Relaxed point defects in NaPd2 (Fd-3m)

Each is one defect in a periodic cell, named by the atoms that it adds and removes. Nearby atoms may have rearranged, and its site needn't be the most stable one. Unless it was free, the lattice is the bulk crystal's, which may come from another functional.

One interstitial H atom (HNa16Pd32), relaxed in r2SCAN with the lattice free:
49
Lattice="-7.5254 7.5254 -0.0067 -0.0067 -7.5254 -7.5254 -7.5254 -0.0067 7.5254" pbc="T T T"
Na -0.938 -4.711 -4.723
Na -4.716 -0.933 -4.703
Pd -3.76 -3.775 -3.774
Pd -7.522 -0.012 -3.782
Na -6.574 -2.832 -2.845
Na -10.34 0.93 -2.84
Pd -3.754 -1.895 -1.895
Pd -5.637 -0.012 -1.897
Pd -7.517 1.868 -1.902
Pd -9.397 3.748 -1.905
Na -4.675 -4.724 -0.961
Na -8.464 -0.96 -0.955
Na -0.925 -0.974 -0.961
Na -4.689 2.814 -0.955
H -9.179 -4.002 -0.24
Pd -7.466 -3.772 -0.009
Pd -5.624 -1.889 -0.007
Pd -11.286 -0.011 -0.02
Pd -3.761 -0.025 -0.007
Pd -1.877 1.817 -0.009
Pd -9.397 1.865 -0.021
Pd -7.514 3.748 -0.021
Na -14.099 0.918 0.924
Na -6.579 0.93 0.921
Na -10.334 4.685 0.916
Na -10.431 -2.75 1.012
Pd -7.504 -1.883 1.879
Pd -9.399 -0.011 1.867
Pd -11.279 1.868 1.861
Pd -3.766 1.855 1.879
Pd -5.638 3.75 1.867
Pd -13.149 3.756 1.867
Pd -7.517 5.63 1.861
Pd -9.405 7.5 1.867
Na -4.701 -0.948 2.814
Na -8.451 2.802 2.782
Pd -7.517 -0.013 3.75
Pd -13.162 1.866 3.743
Pd -5.636 1.868 3.75
Pd -11.286 3.756 3.731
Pd -9.405 5.637 3.731
Pd -9.399 -1.896 3.751
Na -10.343 0.918 4.68
Na -14.104 4.684 4.685
Pd -7.509 1.86 5.623
Pd -9.403 3.754 5.572
Pd -11.292 5.642 5.611
Pd -13.162 7.512 5.623
Pd -13.163 5.63 7.506
